Relaxed structures: amorphous Co71B17Mo12

A learned potential made each cell by melting and quenching, and DFT then relaxed it at 0 K.

A cell of the glass, with its volume free (17 B, 71 Co and 12 Mo atoms), relaxed in r2SCAN:
100
Lattice="10.1811 0 0 0 10.1811 0 0 0 10.1811" pbc="T T T"
Co 1.611 8.177 0.034
Co 2.935 3.31 0.099
Co 4.4 1.38 0.283
B 6.065 5.031 0.256
Co 3.977 7.49 0.359
Co 5.839 9.245 0.531
Mo 7.963 0.469 0.551
B 1.093 2.509 0.583
Co 6.505 2.79 0.656
Co 9.055 2.899 0.683
Co 8.193 8.078 0.724
Co 2.148 0.793 0.875
Co 4.034 5.124 0.886
Mo 8.115 5.267 1.183
Mo 0.645 4.532 1.411
Co 0.055 7.049 1.53
Mo 6.064 6.994 1.637
Co 3.872 9.576 1.577
B 4.607 3.047 1.725
Co 9.975 9.448 1.698
Co 2.364 6.58 1.901
Co 2.593 3.226 2.303
Co 5.801 4.619 2.302
Co 5.294 1.089 2.401
Co 1.884 8.785 2.438
Mo 0.341 1.66 2.549
B 9.146 3.527 2.594
Co 7.974 1.712 2.65
B 6.209 2.766 2.732
Co 8.326 7.592 3.047
Co 4.187 7.859 2.988
Mo 6.702 9.449 3.058
Co 9.441 5.464 3.328
B 7.26 5.845 3.318
Mo 2.802 0.966 3.376
Co 3.851 5.358 3.351
Co 7.549 3.884 3.723
Co 1.575 5.168 3.651
Co 9.051 9.963 3.787
Co 4.472 3.044 3.905
B 2.49 7.029 3.914
B 0.932 9.904 3.968
Mo 0.31 7.62 4.168
Co 6.274 7.396 4.312
Co 6.533 1.668 4.514
Co 2.076 3.052 4.58
Co 9.692 3.45 4.625
B 4.847 8.855 4.636
Co 2.675 8.982 4.721
Co 5.774 5.099 4.816
Co 4.551 0.644 5.109
Co 0.441 1.407 5.091
Co 4.138 6.894 5.141
Co 8.109 5.953 5.283
B 5.599 3.134 5.528
Co 8.177 8.422 5.499
Co 0.345 5.397 5.569
Co 8.395 1.131 5.661
Co 3.007 4.879 5.792
Co 0.113 9.354 6.006
Co 2.365 0.757 6.101
Co 7.565 3.545 6.057
Co 1.927 7.178 6.146
Co 6.26 9.524 6.083
Co 3.757 2.682 6.434
B 9.45 2.737 6.564
Co 1.205 3.302 6.745
Co 6.122 6.905 6.676
Co 3.996 8.65 6.655
Co 6.196 1.847 6.982
Co 5.32 4.494 7.011
B 4.177 6.204 7.043
Co 9.559 7.186 7.017
B 7.203 5.281 7.056
Co 0.208 1.061 7.527
Co 9.131 4.731 7.492
Co 4.36 0.542 7.63
B 7.456 8.264 7.55
Co 1.807 9.129 7.588
Co 8.029 10.174 7.582
Co 1.209 5.644 7.701
Co 3.15 4.428 8.196
Co 3.051 7.258 8.344
Mo 2.384 1.708 8.537
Mo 8.41 2.281 8.528
Co 5.446 8.4 8.503
Co 4.92 2.876 8.769
Co 6.931 4.198 8.803
Mo 9.607 8.897 8.918
Co 5.061 5.97 8.959
Mo 7.547 6.619 8.975
Co 6.213 0.775 9.051
Co 0.636 3.625 9.087
B 7.315 9.006 9.199
B 1.377 10.026 9.343
Co 3.46 9.534 9.418
B 8.938 4.411 9.462
Co 9.954 6.253 9.5
Co 2.094 5.773 9.89
Co 10.167 1.056 9.958

A cell of the glass, with its volume free (17 B, 71 Co and 12 Mo atoms), relaxed in r2SCAN:
100
Lattice="10.1647 0 0 0 10.1647 0 0 0 10.1647" pbc="T T T"
B 6.905 0.826 0.246
Co 5.948 3.537 0.204
Co 10.123 8.209 0.172
Mo 9.354 0.925 0.261
Co 9.348 3.456 0.261
Co 5.9 8.987 0.267
Mo 6.141 6.118 0.528
Co 1.513 6.477 0.65
Co 9.032 5.716 0.844
Co 1.357 0.389 1.09
Co 7.929 7.812 1.088
B 7.588 4.359 1.227
Co 3.455 4.774 1.157
Co 3.864 7.328 1.2
Co 5.331 1.45 1.502
Co 7.691 2.263 1.493
Co 1.016 4.368 1.541
Co 2.926 2.425 1.701
Co 3.751 9.848 1.676
B 0.686 2.336 1.755
B 4.719 3.397 1.826
Co 7.356 9.956 1.92
Co 1.626 8.449 2.179
Co 9.582 9.338 2.191
Co 5.762 7.902 2.496
Co 9.128 3.925 2.689
Co 5.049 5.537 2.685
Co 7.44 5.952 2.807
Mo 9.973 6.738 2.781
Co 6.42 3.639 2.877
B 5.426 9.884 2.866
Co 9.529 1.385 3.031
Mo 2.39 6.088 3.056
Mo 1.948 0.83 3.407
Co 6.71 1.326 3.517
Co 1.314 3.138 3.591
Co 7.924 8.213 3.594
Co 3.889 3.682 3.665
B 0.566 4.965 3.88
Mo 3.379 8.652 3.869
Co 4.349 0.91 4.086
B 1.233 7.674 4.256
Co 0.329 9.459 4.349
Co 8.276 2.797 4.517
Co 4.495 6.461 4.641
Co 8.183 0.124 4.727
Co 8.872 5.327 4.717
Co 5.798 8.845 4.703
Co 6.531 5.029 4.888
B 7.234 6.926 4.999
Co 2.327 4.887 5.162
B 2.533 6.962 5.192
B 6.101 0.496 5.333
Co 9.399 7.614 5.338
Mo 5.749 2.703 5.373
Co 2.848 2.539 5.465
Co 0.246 3.822 5.639
Co 2.455 0.221 5.782
Mo 0.255 1.501 5.776
Co 3.98 8.396 6.233
Co 4.431 4.552 6.256
Co 1.438 8.379 6.299
Co 7.437 8.569 6.361
Co 0.673 6.095 6.48
Co 5.721 6.76 6.625
Co 9.427 9.694 6.622
Co 4.564 0.92 6.692
Co 8.082 3.371 6.776
B 6.436 4.594 6.868
Co 7.184 0.939 6.962
Mo 8.167 6.043 7.003
Co 3.154 6.394 7.012
B 3.916 2.828 7.238
B 9.745 4.515 7.358
Mo 2.016 4.122 7.6
Co 2.319 1.665 7.735
Co 5.655 9.212 7.671
B 9.038 1.155 7.805
Co 5.801 2.985 7.898
Co 9.564 7.807 7.93
Co 3.141 9.578 7.974
Co 10.101 2.743 8.184
Co 5.27 5.246 8.482
Co 1.63 7.4 8.456
Mo 0.751 10.121 8.563
Co 6.861 7.337 8.707
Co 4.452 7.604 8.833
Co 7.711 4.65 9.032
Co 0.149 5.473 8.979
Mo 7.974 9.555 8.953
Co 5.432 0.972 9.082
Co 7.685 2.191 9.052
Co 3.189 5.812 9.303
Co 3.758 3.219 9.388
B 8.618 6.771 9.412
B 4.216 9.436 9.678
Co 3.164 0.975 9.875
Co 1.392 2.509 9.938
B 1.838 4.45 9.881
Co 2.39 8.704 10.13

A cell of the glass, with its volume free (17 B, 71 Co and 12 Mo atoms), relaxed in r2SCAN:
100
Lattice="10.1801 0 0 0 10.1801 0 0 0 10.1801" pbc="T T T"
Co 2.858 1.121 0.013
Co 1.138 5.843 0.107
Co 4.832 2.883 0.25
Mo 5.752 6.339 0.54
Co 9.948 3.601 0.567
Co 7.056 3.798 0.612
Mo 8.208 7.805 0.759
Co 3.315 5.142 0.93
Co 3.183 8.664 0.913
Co 9.632 9.881 0.903
B 1.399 10.089 0.925
B 7.069 9.877 1.043
Co 4.884 0.406 1.291
Co 8.454 1.648 1.279
Co 0.824 7.92 1.266
Co 1.068 1.974 1.647
B 1.579 4.245 1.576
Co 9.752 5.619 1.815
Co 3.381 2.704 2.019
Co 7.559 5.805 2.248
Co 6.211 8.233 2.24
Co 2.703 0.451 2.339
Co 6.09 2.319 2.264
Co 5.206 4.531 2.318
Co 8.404 3.555 2.634
Co 3.868 6.76 2.587
Co 8.135 9.692 2.692
B 6.184 0.132 2.795
Co 1.473 6.226 2.823
B 2.303 8.197 2.925
B 5.82 6.332 2.968
Co 0.555 9.558 3.049
Co 9.282 7.607 3.116
Co 4.219 9.061 3.098
Co 0.468 3.826 3.185
Co 9.687 1.376 3.317
Co 2.879 4.432 3.463
Co 7.458 1.487 3.884
Mo 4.45 1.169 4.048
Co 1.718 2.011 4.036
B 5.27 7.692 4.029
Co 9.204 5.551 4.301
Co 4.808 3.393 4.365
Co 7.177 7.054 4.388
Co 2.428 9.677 4.425
Mo 6.978 4.413 4.493
Co 4.935 5.822 4.738
Co 8.82 9.467 4.804
Co 2.617 6.328 4.889
Co 9.237 2.898 4.968
Mo 0.838 7.786 4.988
Mo 6.16 9.717 5.068
B 8.872 7.552 5.274
Co 3.848 8.173 5.487
Co 0.37 0.612 5.555
B 3.385 4.625 5.564
Mo 0.928 4.707 5.631
B 2.31 0.898 5.74
B 5.749 7.546 5.715
Co 6.663 2.381 5.801
Co 3.049 2.655 5.893
B 4.911 2.008 6.359
Co 4.019 0.242 6.457
Mo 8.334 0.923 6.621
Co 6.57 6.027 6.646
Co 7.53 8.383 6.645
Co 5.066 4.07 6.654
Co 1.931 9.237 6.716
Co 8.301 3.93 6.816
Co 0.355 2.64 7.036
Co 3.924 6.168 6.998
Mo 9.12 6.221 6.959
Co 9.846 8.722 7.055
Co 2.505 4.152 7.537
Co 5.278 8.188 7.549
Co 1.575 6.715 7.575
B 3.202 8.055 7.558
Co 6.071 0.312 7.736
B 0.031 0.454 7.838
Co 1.976 1.232 7.782
Co 3.965 2.227 8.209
Co 6.238 2.671 8.193
Co 0.272 4.616 8.401
B 5.449 6.351 8.454
Co 6.886 4.802 8.594
Co 7.296 7.232 8.722
Co 3.726 9.668 8.71
Mo 8.672 2.509 8.819
Co 4.429 4.655 8.987
B 2.592 5.479 8.99
Mo 8.31 9.718 8.951
Co 9.817 7.313 9.115
Mo 1.3 9.107 9.121
Co 3.67 7.141 9.302
B 4.871 0.948 9.485
Co 0.453 1.375 9.65
Co 2.16 3.404 9.799
Co 8.616 5.447 9.912
Co 5.827 8.955 9.86
Co 6.721 1.267 10.022

A cell of the glass, with its volume free (17 B, 71 Co and 12 Mo atoms), relaxed in r2SCAN:
100
Lattice="10.1901 0 0 0 10.1901 0 0 0 10.1901" pbc="T T T"
Mo 5.572 6.43 0.027
Co 4.908 3.655 0.078
B 2.167 8.996 0.273
Mo 7.271 9.499 0.405
Co 6.603 1.757 0.517
Co 9.742 4.835 0.457
Co 1.272 0.98 0.582
B 3.527 5.163 0.551
Co 4.536 8.687 0.596
Co 7.312 4.243 0.672
Co 1.727 3.327 1.024
Co 3.888 1.768 1.05
Co 8.403 6.907 1.138
B 9.155 0.407 1.396
B 4.923 4.877 1.642
Co 1.087 7.92 1.58
Mo 9.639 2.558 1.652
Co 1.634 5.641 1.689
Co 5.485 0.175 2.095
Co 2.683 9.839 2.083
Mo 3.93 6.798 2.194
Co 6.342 8.061 2.182
Co 5.689 3.064 2.374
Co 3.359 3.894 2.438
Co 6.556 5.667 2.428
B 7.643 3.051 2.503
Co 7.656 0.981 2.606
Co 8.796 8.847 2.576
Co 8.799 4.752 2.669
Co 1.968 1.875 2.807
Co 0.165 6.583 3.272
Co 0.017 0.541 3.392
Co 4.18 1.439 3.436
Co 0.856 4.065 3.376
Co 4.197 8.968 3.674
Co 1.284 8.648 3.784
Co 4.752 5.031 3.948
Mo 8.075 6.784 4.019
Co 2.243 5.895 4.148
Co 8.833 2.491 4.205
Co 6.957 4.051 4.23
Co 6.723 9.277 4.239
B 5.052 3.043 4.313
Co 5.688 7.078 4.274
B 8.365 0.287 4.364
B 3.751 7.153 4.418
Co 2.509 0.386 4.564
Co 3.025 3.489 4.728
Co 0.828 2.275 4.887
Mo 6.584 1.561 5.041
Co 9.353 8.775 4.994
B 4.83 0.059 5.065
Mo 9.262 4.758 5.281
Co 0.464 6.799 5.706
Co 4.194 1.771 5.838
B 6.903 7.676 5.755
Co 6.69 5.595 5.947
Co 0.885 0.065 6.043
Co 1.47 4.568 5.999
Mo 2.477 8.148 5.963
Co 5.079 8.537 6.102
Co 8.955 0.886 6.244
Co 5.231 3.802 6.195
Mo 4.05 5.984 6.276
Co 7.634 3.211 6.527
B 5.611 0.329 6.731
Co 8.53 6.943 6.748
Co 7.421 9.362 6.745
Co 2.082 2.13 6.805
B 3.36 3.666 6.9
Co 9.947 2.831 6.983
Mo 3.336 10.169 7.21
B 8.131 5.022 7.321
Co 9.941 8.698 7.381
Co 1.943 6.38 7.728
Co 6.187 7.06 7.748
B 1.851 4.013 7.858
Co 10.133 5.1 7.861
Co 7.303 1.289 8.03
Co 6.256 4.655 8.221
Mo 4.955 2.022 8.27
Co 4.023 7.728 8.308
B 8.774 10.097 8.321
Co 0.842 0.693 8.382
Co 3.865 4.952 8.535
Co 1.787 8.621 8.505
Co 5.64 9.443 8.514
Co 8.452 3.55 8.829
Co 8.005 8.151 8.794
Co 2.72 2.564 9.163
Co 0.423 2.927 9.235
B 6.634 3.002 9.241
Co 8.12 5.941 9.167
Co 0.236 6.825 9.526
Co 3.29 0.155 9.557
Co 1.717 4.93 9.613
Co 8.977 1.327 9.754
B 5.207 0.422 10.147
Co 2.715 7.004 10.085
Mo 9.932 9.168 10.119
